Relaxed structures: Pm-3m Sc3InN(100) on C2/m As2Te3(201)

8 cells of Sc3InN(100) on 3 of As2Te3(201), with [01-1] along [010]; the film is strained by +2.3% and −4.2% in the plane and +0.9% along its normal. The learned potential PET-MAD placed the film on the substrate, for up to three pairs of terminations. DFT then relaxed up to 6 Å on each side of the interface, with the rest of the substrate held and the rest of the film rigid, and the same atoms of each slab alone.

The interface (48 As, 24 In, 24 N, 72 Sc and 72 Te atoms), relaxed in r2SCAN+rVV10:
240
Lattice="-12.0649 0 0 -6.0325 -12.8839 0 0 0 50.4" pbc="T T F"
Te -14.069 -12.171 7.606
Te -10.047 -12.171 7.606
Te -6.025 -12.171 7.606
Te -16.081 -8.785 8.165
Te -12.059 -8.785 8.165
Te -8.037 -8.785 8.165
Te -14.081 -5.152 8.865
Te -10.06 -5.152 8.865
Te -6.038 -5.152 8.865
As -12.053 -1.547 8.909
As -8.032 -1.547 8.909
As -4.01 -1.547 8.909
As -16.088 -11.185 9.45
As -12.067 -11.185 9.45
As -8.045 -11.185 9.45
As -14.078 -8.048 10.045
As -10.057 -8.048 10.045
As -6.035 -8.048 10.045
As -12.061 -4.759 10.647
As -8.04 -4.759 10.647
As -4.018 -4.759 10.647
Te -10.043 -1.137 10.653
Te -6.021 -1.137 10.653
Te -2 -1.137 10.653
Te -14.07 -10.426 11.34
Te -10.048 -10.426 11.34
Te -6.026 -10.426 11.34
Te -12.059 -7.056 11.934
Te -8.038 -7.056 11.934
Te -4.016 -7.056 11.934
Te -10.054 -3.829 13.253
Te -6.032 -3.829 13.253
Te -2.011 -3.829 13.253
Te -12.065 -0.462 13.896
Te -8.043 -0.462 13.896
Te -4.022 -0.462 13.896
As -14.076 -6.161 14.492
As -10.054 -6.161 14.492
As -6.032 -6.161 14.492
Te -16.087 -9.829 14.637
Te -12.065 -9.829 14.637
Te -8.043 -9.829 14.637
As -12.065 -2.903 15.174
As -8.043 -2.903 15.174
As -4.022 -2.903 15.174
As -16.087 -12.614 15.746
As -12.065 -12.614 15.746
As -8.043 -12.614 15.746
Te -12.065 -5.688 16.283
Te -8.043 -5.688 16.283
Te -4.022 -5.688 16.283
As -14.076 -9.356 16.428
As -10.054 -9.356 16.428
As -6.032 -9.356 16.428
Te -10.054 -2.171 17.024
Te -6.032 -2.171 17.024
Te -2.011 -2.171 17.024
Te -14.076 -11.688 17.667
Te -10.054 -11.688 17.667
Te -6.032 -11.688 17.667
Te -12.065 -8.456 18.934
Te -8.043 -8.456 18.934
Te -4.022 -8.456 18.934
Te -14.076 -5.089 19.577
Te -10.054 -5.089 19.577
Te -6.032 -5.089 19.577
As -16.087 -10.788 20.173
As -12.065 -10.788 20.173
As -8.043 -10.788 20.173
Te -12.065 -1.572 20.318
Te -8.043 -1.572 20.318
Te -4.022 -1.572 20.318
As -14.076 -7.53 20.855
As -10.054 -7.53 20.855
As -6.032 -7.53 20.855
As -12.065 -4.357 21.427
As -8.043 -4.357 21.427
As -4.022 -4.357 21.427
Te -14.076 -10.315 21.963
Te -10.054 -10.315 21.963
Te -6.032 -10.315 21.963
As -10.054 -1.099 22.109
As -6.032 -1.099 22.109
As -2.011 -1.099 22.109
Te -12.065 -6.798 22.705
Te -8.043 -6.798 22.705
Te -4.022 -6.798 22.705
Te -10.054 -3.431 23.347
Te -6.032 -3.431 23.347
Te -2.011 -3.431 23.347
Te -6.215 -12.878 24.871
Te -7.938 -0.262 24.861
Te -12.267 -9.502 25.005
Te -4.077 -0.851 25.031
Te -8.431 -10.063 25.301
Te -16.078 -9.713 25.371
As -7.626 -2.709 25.887
Te -9.767 -6.408 25.996
Te -5.661 -6.027 26.195
Te -14.079 -5.927 26.154
As -11.657 -3.152 26.233
As -11.972 -12.469 26.464
As -8.083 -12.358 26.555
As -10.33 -8.87 26.693
As -14.075 -8.537 26.728
As -5.873 -8.61 26.927
As -16.123 -12.081 27.081
As -5.489 -1.993 27.068
As -11.784 -5.344 27.34
Te -9.765 -2.379 27.803
As -6.06 -4.9 28.501
Te -6.024 -11.346 28.678
Te -14.232 -11.324 28.76
Te -4.25 -8.186 28.949
Te -7.749 -7.963 29.491
Te -10.216 -11.21 29.645
Te -1.2 -1.683 29.575
Te -12.934 -7.857 29.663
Te -7.018 -1.632 29.746
As -4.006 -4.556 29.788
Sc -5.696 -6.377 30.926
Sc -14.75 -9.621 31.241
Sc -5.685 -9.576 31.157
Sc -17.726 -12.751 31.325
Sc -14.703 -12.748 31.362
Sc -14.717 -6.331 31.375
Sc -8.664 -12.83 31.465
Sc -11.709 -9.558 31.55
Sc -8.686 -3.176 31.467
Sc -11.688 -3.127 31.488
Sc -2.649 -3.135 31.501
Sc -11.674 -12.797 31.56
Sc -8.715 -9.598 31.553
Sc -8.697 -6.375 31.603
Sc -11.661 -6.311 31.622
Sc -5.607 -3.194 31.573
N -7.185 -11.191 31.742
N -4.114 -7.928 31.744
N -7.191 -4.777 31.726
N -10.172 -1.504 31.697
N -13.185 -11.171 31.785
N -13.164 -4.732 31.768
N -4.131 -1.515 31.812
N -10.213 -7.95 31.859
In -16.223 -11.163 33.792
Sc -13.236 -11.167 33.844
Sc -7.138 -11.173 33.817
Sc -4.192 -7.947 33.77
Sc -7.13 -4.79 33.825
Sc -10.18 -1.474 33.806
In -10.183 -11.19 33.909
In -13.223 -7.952 33.893
Sc -10.192 -7.979 33.906
In -7.17 -7.973 33.869
Sc -13.223 -4.735 33.856
In -10.177 -4.708 33.885
In -4.144 -4.749 33.912
In -7.178 -1.524 33.882
Sc -4.137 -1.522 33.874
In -1.117 -1.508 33.875
Sc -17.723 -12.788 36.106
Sc -14.709 -12.788 36.106
Sc -11.691 -12.788 36.106
Sc -8.677 -12.788 36.106
N -13.2 -11.178 36.106
N -7.168 -11.178 36.106
Sc -14.707 -9.568 36.106
Sc -11.693 -9.567 36.106
Sc -8.675 -9.568 36.106
Sc -5.66 -9.567 36.106
N -10.184 -7.957 36.106
N -4.151 -7.957 36.106
Sc -14.709 -6.346 36.106
Sc -11.691 -6.346 36.106
Sc -8.677 -6.346 36.106
Sc -5.658 -6.346 36.106
N -13.2 -4.736 36.106
N -7.168 -4.736 36.106
Sc -11.693 -3.125 36.106
Sc -8.675 -3.126 36.106
Sc -5.66 -3.125 36.106
Sc -2.642 -3.126 36.106
N -10.184 -1.515 36.106
N -4.151 -1.515 36.106
In -16.215 -11.178 38.307
Sc -13.197 -11.178 38.341
In -10.182 -11.178 38.307
Sc -7.165 -11.178 38.341
In -13.198 -7.957 38.307
Sc -10.181 -7.957 38.341
In -7.166 -7.957 38.307
Sc -4.149 -7.957 38.341
Sc -13.197 -4.736 38.341
In -10.182 -4.737 38.307
Sc -7.165 -4.736 38.341
In -4.15 -4.737 38.307
Sc -10.181 -1.515 38.341
In -7.166 -1.516 38.307
Sc -4.149 -1.515 38.341
In -1.133 -1.516 38.307
Sc -17.721 -12.79 40.58
Sc -14.708 -12.791 40.579
Sc -11.688 -12.79 40.58
Sc -8.675 -12.791 40.579
N -13.199 -11.181 40.564
N -7.167 -11.181 40.564
Sc -14.704 -9.569 40.58
Sc -11.691 -9.57 40.579
Sc -8.672 -9.569 40.58
Sc -5.659 -9.57 40.579
N -10.183 -7.96 40.564
N -4.15 -7.96 40.564
Sc -14.708 -6.349 40.579
Sc -11.688 -6.348 40.58
Sc -8.675 -6.349 40.579
Sc -5.656 -6.348 40.58
N -13.199 -4.739 40.564
N -7.167 -4.739 40.564
Sc -11.691 -3.128 40.579
Sc -8.672 -3.127 40.58
Sc -5.659 -3.128 40.579
Sc -2.639 -3.127 40.58
N -10.183 -1.518 40.564
N -4.15 -1.518 40.564
In -16.217 -11.177 42.685
In -10.184 -11.177 42.685
In -13.201 -7.956 42.685
In -7.168 -7.956 42.685
In -10.184 -4.735 42.685
In -4.152 -4.735 42.685
In -7.168 -1.514 42.685
In -1.136 -1.514 42.685
Sc -13.2 -11.178 42.77
Sc -7.168 -11.178 42.77
Sc -10.184 -7.957 42.77
Sc -4.152 -7.957 42.77
Sc -13.2 -4.736 42.77
Sc -7.168 -4.736 42.77
Sc -10.184 -1.515 42.77
Sc -4.152 -1.515 42.77

The strained slab of Pm-3m Sc3InN(100) alone (24 In, 24 N and 72 Sc atoms), relaxed in r2SCAN+rVV10:
120
Lattice="-12.0649 0 0 -6.0325 -12.8839 0 0 0 25.6" pbc="T T F"
Sc -17.758 -12.759 7.194
Sc -14.738 -12.758 7.195
Sc -11.725 -12.759 7.194
Sc -8.706 -12.758 7.195
Sc -14.741 -9.538 7.194
Sc -11.722 -9.537 7.195
Sc -8.709 -9.538 7.194
Sc -5.689 -9.537 7.195
Sc -14.738 -6.316 7.195
Sc -11.725 -6.317 7.194
Sc -8.706 -6.316 7.195
Sc -5.693 -6.317 7.194
Sc -11.722 -3.095 7.195
Sc -8.709 -3.096 7.194
Sc -5.689 -3.095 7.195
Sc -2.676 -3.096 7.194
N -13.23 -11.149 7.318
N -7.198 -11.149 7.318
N -10.214 -7.928 7.318
N -4.182 -7.928 7.318
N -13.23 -4.707 7.318
N -7.198 -4.707 7.318
N -10.214 -1.486 7.318
N -4.182 -1.486 7.318
In -16.242 -11.143 9.481
Sc -13.226 -11.142 9.505
In -10.209 -11.143 9.481
Sc -7.194 -11.142 9.505
In -13.226 -7.922 9.481
Sc -10.21 -7.921 9.505
In -7.193 -7.922 9.481
Sc -4.177 -7.921 9.505
Sc -13.226 -4.7 9.505
In -10.209 -4.701 9.481
Sc -7.194 -4.7 9.505
In -4.177 -4.701 9.481
Sc -10.21 -1.479 9.505
In -7.193 -1.48 9.481
Sc -4.177 -1.479 9.505
In -1.161 -1.48 9.481
Sc -17.751 -12.753 11.742
Sc -14.737 -12.753 11.742
Sc -11.719 -12.753 11.742
Sc -8.704 -12.753 11.742
N -13.228 -11.142 11.742
N -7.196 -11.142 11.742
Sc -14.735 -9.532 11.742
Sc -11.721 -9.532 11.742
Sc -8.703 -9.532 11.742
Sc -5.688 -9.532 11.742
N -10.212 -7.921 11.742
N -4.179 -7.921 11.742
Sc -14.737 -6.311 11.742
Sc -11.719 -6.311 11.742
Sc -8.704 -6.311 11.742
Sc -5.686 -6.311 11.742
N -13.228 -4.7 11.742
N -7.196 -4.7 11.742
Sc -11.721 -3.09 11.742
Sc -8.703 -3.09 11.742
Sc -5.688 -3.09 11.742
Sc -2.67 -3.09 11.742
N -10.212 -1.48 11.742
N -4.179 -1.48 11.742
In -16.243 -11.143 13.943
In -10.21 -11.143 13.943
In -13.226 -7.922 13.943
In -7.194 -7.922 13.943
In -10.21 -4.701 13.943
In -4.178 -4.701 13.943
In -7.194 -1.48 13.943
In -1.161 -1.48 13.943
Sc -13.226 -11.142 13.977
Sc -7.193 -11.142 13.977
Sc -10.209 -7.921 13.977
Sc -4.177 -7.921 13.977
Sc -13.226 -4.7 13.977
Sc -7.193 -4.7 13.977
Sc -10.209 -1.479 13.977
Sc -4.177 -1.479 13.977
Sc -17.749 -12.755 16.216
Sc -14.736 -12.756 16.214
Sc -11.716 -12.755 16.216
Sc -8.703 -12.756 16.214
N -13.227 -11.145 16.2
N -7.195 -11.145 16.2
Sc -14.732 -9.534 16.216
Sc -11.719 -9.535 16.214
Sc -8.7 -9.534 16.216
Sc -5.687 -9.535 16.214
N -10.211 -7.924 16.2
N -4.178 -7.924 16.2
Sc -14.736 -6.314 16.214
Sc -11.716 -6.313 16.216
Sc -8.703 -6.314 16.214
Sc -5.684 -6.313 16.216
N -13.227 -4.703 16.2
N -7.195 -4.703 16.2
Sc -11.72 -3.093 16.214
Sc -8.7 -3.092 16.216
Sc -5.687 -3.093 16.214
Sc -2.667 -3.092 16.216
N -10.211 -1.482 16.2
N -4.178 -1.482 16.2
In -16.245 -11.141 18.321
In -10.212 -11.141 18.321
In -13.229 -7.92 18.321
In -7.196 -7.92 18.321
In -10.212 -4.699 18.321
In -4.18 -4.699 18.321
In -7.196 -1.478 18.321
In -1.164 -1.478 18.321
Sc -13.228 -11.142 18.406
Sc -7.196 -11.142 18.406
Sc -10.212 -7.921 18.406
Sc -4.18 -7.921 18.406
Sc -13.228 -4.7 18.406
Sc -7.196 -4.7 18.406
Sc -10.212 -1.479 18.406
Sc -4.18 -1.479 18.406

The interface (48 As, 24 In, 24 N, 72 Sc and 72 Te atoms), relaxed in r2SCAN+rVV10:
240
Lattice="-12.0649 0 0 -6.0325 -12.8839 0 0 0 48" pbc="T T F"
Te -14.069 -12.171 6.736
Te -10.047 -12.171 6.736
Te -6.025 -12.171 6.736
Te -16.081 -8.785 7.294
Te -12.059 -8.785 7.294
Te -8.037 -8.785 7.294
Te -14.081 -5.152 7.994
Te -10.06 -5.152 7.994
Te -6.038 -5.152 7.994
As -12.053 -1.547 8.038
As -8.032 -1.547 8.038
As -4.01 -1.547 8.038
As -16.088 -11.185 8.579
As -12.067 -11.185 8.579
As -8.045 -11.185 8.579
As -14.078 -8.048 9.174
As -10.057 -8.048 9.174
As -6.035 -8.048 9.174
As -12.061 -4.759 9.776
As -8.04 -4.759 9.776
As -4.018 -4.759 9.776
Te -10.043 -1.137 9.782
Te -6.021 -1.137 9.782
Te -2 -1.137 9.782
Te -14.07 -10.426 10.469
Te -10.048 -10.426 10.469
Te -6.026 -10.426 10.469
Te -12.059 -7.056 11.062
Te -8.038 -7.056 11.062
Te -4.016 -7.056 11.062
Te -10.054 -3.829 12.382
Te -6.032 -3.829 12.382
Te -2.011 -3.829 12.382
Te -12.065 -0.462 13.025
Te -8.043 -0.462 13.025
Te -4.022 -0.462 13.025
As -14.076 -6.161 13.621
As -10.054 -6.161 13.621
As -6.032 -6.161 13.621
Te -16.087 -9.829 13.766
Te -12.065 -9.829 13.766
Te -8.043 -9.829 13.766
As -12.065 -2.903 14.303
As -8.043 -2.903 14.303
As -4.022 -2.903 14.303
As -16.087 -12.614 14.875
As -12.065 -12.614 14.875
As -8.043 -12.614 14.875
Te -12.065 -5.688 15.412
Te -8.043 -5.688 15.412
Te -4.022 -5.688 15.412
As -14.076 -9.356 15.557
As -10.054 -9.356 15.557
As -6.032 -9.356 15.557
Te -10.054 -2.171 16.153
Te -6.032 -2.171 16.153
Te -2.011 -2.171 16.153
Te -14.076 -11.688 16.796
Te -10.054 -11.688 16.796
Te -6.032 -11.688 16.796
Te -12.065 -8.456 18.063
Te -8.043 -8.456 18.063
Te -4.022 -8.456 18.063
Te -14.076 -5.089 18.706
Te -10.054 -5.089 18.706
Te -6.032 -5.089 18.706
As -16.087 -10.788 19.302
As -12.065 -10.788 19.302
As -8.043 -10.788 19.302
Te -12.065 -1.572 19.447
Te -8.043 -1.572 19.447
Te -4.022 -1.572 19.447
As -14.076 -7.53 19.984
As -10.054 -7.53 19.984
As -6.032 -7.53 19.984
As -12.065 -4.357 20.556
As -8.043 -4.357 20.556
As -4.022 -4.357 20.556
Te -14.076 -10.315 21.093
Te -10.054 -10.315 21.093
Te -6.032 -10.315 21.093
As -10.054 -1.099 21.238
As -6.032 -1.099 21.238
As -2.011 -1.099 21.238
Te -12.065 -6.798 21.834
Te -8.043 -6.798 21.834
Te -4.022 -6.798 21.834
Te -10.054 -3.431 22.477
Te -6.032 -3.431 22.477
Te -2.011 -3.431 22.477
Te -8.065 -0.213 23.768
Te -4.045 -0.209 23.826
Te -12.087 -0.158 23.924
Te -8.006 -9.646 24.138
Te -16.044 -9.621 24.183
Te -12.026 -9.649 24.212
Te -6.123 -5.975 24.919
As -8.095 -2.546 24.994
As -3.981 -2.528 25.066
Te -14.061 -6.051 25.275
As -12.05 -12.151 25.462
As -16.224 -12.051 25.546
Te -9.821 -6.026 25.485
As -7.875 -12.014 25.583
As -6.024 -8.384 25.638
As -12.105 -3.095 25.66
As -9.979 -8.675 25.831
As -14.084 -8.611 26.013
Te -6.062 -2.026 26.712
As -12.05 -5.31 26.811
Te -10.065 -2.01 27.015
Te -2.011 -2.017 27.151
Te -6.003 -11.309 27.438
Te -10.177 -11.654 27.863
Te -14.156 -11.563 27.899
Te -4.075 -7.971 27.916
Te -11.964 -8.303 27.959
Te -7.902 -8.214 28.081
As -7.788 -4.686 28.875
As -4.671 -4.659 28.927
Sc -6.208 -6.605 29.807
Sc -6.254 -12.825 29.935
Sc -12.238 -12.572 29.891
Sc -12.244 -6.266 29.914
Sc -9.388 -2.951 29.905
Sc -3.068 -2.912 29.905
Sc -15.258 -9.65 29.991
Sc -9.389 -9.632 30.007
In -12.263 -3.087 30.142
In -6.253 -2.81 30.118
In -15.309 -12.764 30.226
In -6.278 -9.654 30.244
In -9.341 -6.419 30.224
In -3.084 -6.433 30.208
In -9.228 -12.756 30.286
In -12.321 -9.521 30.431
Sc -7.743 -4.702 32.129
Sc -4.728 -4.712 32.101
N -6.241 -6.318 32.218
Sc -13.763 -4.658 32.245
N -9.242 -3.076 32.229
N -3.239 -3.082 32.222
N -6.24 -12.766 32.276
N -12.276 -12.736 32.302
Sc -16.814 -11.152 32.272
Sc -7.761 -11.154 32.301
N -15.312 -9.534 32.333
N -9.265 -9.531 32.343
Sc -13.804 -7.873 32.324
Sc -10.749 -7.867 32.327
Sc -7.754 -7.933 32.318
Sc -4.748 -7.942 32.291
N -12.266 -6.266 32.285
Sc -10.772 -4.655 32.26
Sc -10.765 -1.476 32.256
Sc -7.739 -1.452 32.257
Sc -4.743 -1.453 32.263
Sc -1.707 -1.484 32.277
Sc -13.804 -11.147 32.352
Sc -10.775 -11.13 32.359
In -15.299 -12.763 34.524
Sc -12.279 -12.762 34.515
In -9.257 -12.764 34.528
Sc -6.24 -12.757 34.508
Sc -15.304 -9.522 34.517
In -12.282 -9.505 34.538
Sc -9.259 -9.518 34.524
In -6.247 -9.532 34.528
Sc -12.276 -6.27 34.507
In -9.247 -6.27 34.519
Sc -6.238 -6.261 34.474
In -3.238 -6.272 34.508
In -12.274 -3.078 34.521
Sc -9.244 -3.09 34.483
In -6.242 -3.105 34.489
Sc -3.241 -3.099 34.481
N -12.277 -12.742 36.737
N -6.244 -12.742 36.737
Sc -16.802 -11.131 36.736
Sc -13.784 -11.131 36.737
Sc -10.77 -11.131 36.736
Sc -7.752 -11.131 36.737
N -15.293 -9.521 36.737
N -9.261 -9.521 36.737
Sc -13.786 -7.91 36.736
Sc -10.768 -7.91 36.737
Sc -7.753 -7.91 36.736
Sc -4.735 -7.91 36.737
N -12.277 -6.3 36.737
N -6.244 -6.3 36.737
Sc -13.784 -4.689 36.737
Sc -10.77 -4.689 36.736
Sc -7.752 -4.689 36.737
Sc -4.737 -4.689 36.736
N -9.261 -3.079 36.737
N -3.228 -3.079 36.737
Sc -10.768 -1.468 36.737
Sc -7.753 -1.468 36.736
Sc -4.735 -1.468 36.737
Sc -1.721 -1.468 36.736
In -15.29 -12.742 38.995
Sc -12.274 -12.741 38.974
In -9.257 -12.742 38.995
Sc -6.242 -12.741 38.974
Sc -15.291 -9.52 38.974
In -12.273 -9.521 38.995
Sc -9.258 -9.52 38.974
In -6.241 -9.521 38.995
Sc -12.274 -6.299 38.974
In -9.257 -6.3 38.995
Sc -6.242 -6.299 38.974
In -3.225 -6.3 38.995
In -12.273 -3.079 38.995
Sc -9.258 -3.078 38.974
In -6.241 -3.079 38.995
Sc -3.226 -3.078 38.974
N -12.278 -12.748 41.16
N -6.246 -12.748 41.16
N -15.294 -9.527 41.16
N -9.262 -9.527 41.16
N -12.278 -6.306 41.16
N -6.246 -6.306 41.16
N -9.262 -3.085 41.16
N -3.229 -3.085 41.16
Sc -16.803 -11.138 41.285
Sc -13.79 -11.138 41.285
Sc -10.771 -11.138 41.285
Sc -7.757 -11.138 41.285
Sc -13.787 -7.917 41.285
Sc -10.774 -7.917 41.285
Sc -7.755 -7.917 41.285
Sc -4.741 -7.917 41.285
Sc -13.79 -4.696 41.285
Sc -10.771 -4.696 41.285
Sc -7.757 -4.696 41.285
Sc -4.739 -4.696 41.285
Sc -10.774 -1.475 41.285
Sc -7.755 -1.475 41.285
Sc -4.741 -1.475 41.285
Sc -1.722 -1.475 41.285

The strained slab of Pm-3m Sc3InN(100) alone (24 In, 24 N and 72 Sc atoms), relaxed in r2SCAN+rVV10:
120
Lattice="-12.0649 0 0 -6.0325 -12.8839 0 0 0 25.6" pbc="T T F"
Sc -12.279 -12.741 7.17
Sc -6.246 -12.741 7.17
Sc -15.295 -9.52 7.17
Sc -9.262 -9.521 7.17
Sc -12.278 -6.3 7.17
Sc -6.246 -6.3 7.17
Sc -9.262 -3.078 7.17
Sc -3.23 -3.079 7.17
In -15.295 -12.742 7.271
In -9.262 -12.742 7.271
In -12.279 -9.521 7.271
In -6.246 -9.521 7.271
In -9.262 -6.3 7.271
In -3.229 -6.3 7.271
In -12.278 -3.079 7.271
In -6.246 -3.079 7.271
N -12.278 -12.741 9.385
N -6.246 -12.741 9.385
Sc -16.803 -11.131 9.368
Sc -13.786 -11.131 9.369
Sc -10.77 -11.131 9.368
Sc -7.754 -11.131 9.368
N -15.295 -9.52 9.386
N -9.262 -9.52 9.385
Sc -13.787 -7.91 9.368
Sc -10.77 -7.91 9.368
Sc -7.754 -7.91 9.368
Sc -4.738 -7.91 9.369
N -12.278 -6.3 9.385
N -6.246 -6.299 9.385
Sc -13.786 -4.689 9.369
Sc -10.77 -4.69 9.368
Sc -7.754 -4.689 9.368
Sc -4.738 -4.689 9.368
N -9.262 -3.079 9.385
N -3.23 -3.078 9.385
Sc -10.771 -1.468 9.369
Sc -7.754 -1.468 9.368
Sc -4.738 -1.468 9.368
Sc -1.722 -1.468 9.368
In -15.295 -12.741 11.637
Sc -12.278 -12.741 11.616
In -9.262 -12.741 11.637
Sc -6.246 -12.741 11.616
Sc -15.295 -9.52 11.616
In -12.278 -9.52 11.637
Sc -9.262 -9.52 11.616
In -6.246 -9.52 11.637
Sc -12.278 -6.299 11.616
In -9.262 -6.299 11.637
Sc -6.246 -6.299 11.616
In -3.23 -6.299 11.637
In -12.278 -3.078 11.637
Sc -9.262 -3.078 11.616
In -6.246 -3.078 11.637
Sc -3.23 -3.078 11.616
N -12.278 -12.741 13.857
N -6.246 -12.741 13.857
Sc -16.803 -11.13 13.857
Sc -13.785 -11.13 13.857
Sc -10.771 -11.13 13.857
Sc -7.753 -11.13 13.857
N -15.295 -9.52 13.857
N -9.262 -9.52 13.857
Sc -13.787 -7.909 13.857
Sc -10.769 -7.909 13.857
Sc -7.755 -7.909 13.857
Sc -4.737 -7.909 13.857
N -12.278 -6.299 13.857
N -6.246 -6.299 13.857
Sc -13.785 -4.689 13.857
Sc -10.771 -4.688 13.857
Sc -7.753 -4.689 13.857
Sc -4.739 -4.688 13.857
N -9.262 -3.078 13.857
N -3.23 -3.078 13.857
Sc -10.769 -1.468 13.857
Sc -7.755 -1.467 13.857
Sc -4.737 -1.468 13.857
Sc -1.722 -1.467 13.857
In -15.291 -12.741 16.116
Sc -12.276 -12.74 16.095
In -9.259 -12.741 16.116
Sc -6.243 -12.74 16.095
Sc -15.292 -9.519 16.095
In -12.275 -9.52 16.116
Sc -9.26 -9.519 16.095
In -6.243 -9.52 16.116
Sc -12.276 -6.298 16.095
In -9.259 -6.299 16.116
Sc -6.243 -6.298 16.095
In -3.226 -6.299 16.116
In -12.275 -3.078 16.116
Sc -9.26 -3.077 16.095
In -6.243 -3.078 16.116
Sc -3.227 -3.077 16.095
N -12.28 -12.747 18.281
N -6.247 -12.747 18.281
N -15.296 -9.526 18.281
N -9.263 -9.526 18.281
N -12.28 -6.305 18.281
N -6.247 -6.305 18.281
N -9.263 -3.084 18.281
N -3.231 -3.084 18.281
Sc -16.805 -11.137 18.405
Sc -13.791 -11.137 18.405
Sc -10.773 -11.137 18.405
Sc -7.759 -11.137 18.405
Sc -13.789 -7.917 18.405
Sc -10.775 -7.916 18.405
Sc -7.756 -7.917 18.405
Sc -4.742 -7.916 18.405
Sc -13.791 -4.695 18.405
Sc -10.773 -4.696 18.405
Sc -7.759 -4.695 18.405
Sc -4.74 -4.696 18.405
Sc -10.775 -1.474 18.405
Sc -7.756 -1.475 18.405
Sc -4.742 -1.474 18.405
Sc -1.724 -1.475 18.405
